Relaxed structures from a DFT study of these cases:
- solid GeCl4; molecular crystal, 4 formula units per primitive cell
- gaseous GeCl4; 4 formula units per primitive cell

They can include metastable forms, forms that only their symmetry keeps from distorting, and reference structures, such as a clean host or a free molecule. Many lattices were held, and may come from another functional.

The crystal (GeCl4), relaxed in rev-vdW-DF2 with the lattice free:
{"group": "P2_1/c", "cell": {"a": 9.59, "b": 6.402, "c": 9.665, "beta": 102.4}, "sites": [["Cl", "4e", 0.0676, 0.5742, 0.6895], ["Cl", "4e", 0.1948, 0.0801, 0.5395], ["Cl", "4e", 0.3091, 0.6086, 0.42], ["Cl", "4e", 0.4218, 0.0805, 0.3027], ["Ge", "4e", 0.2478, 0.5771, 0.8631]]}
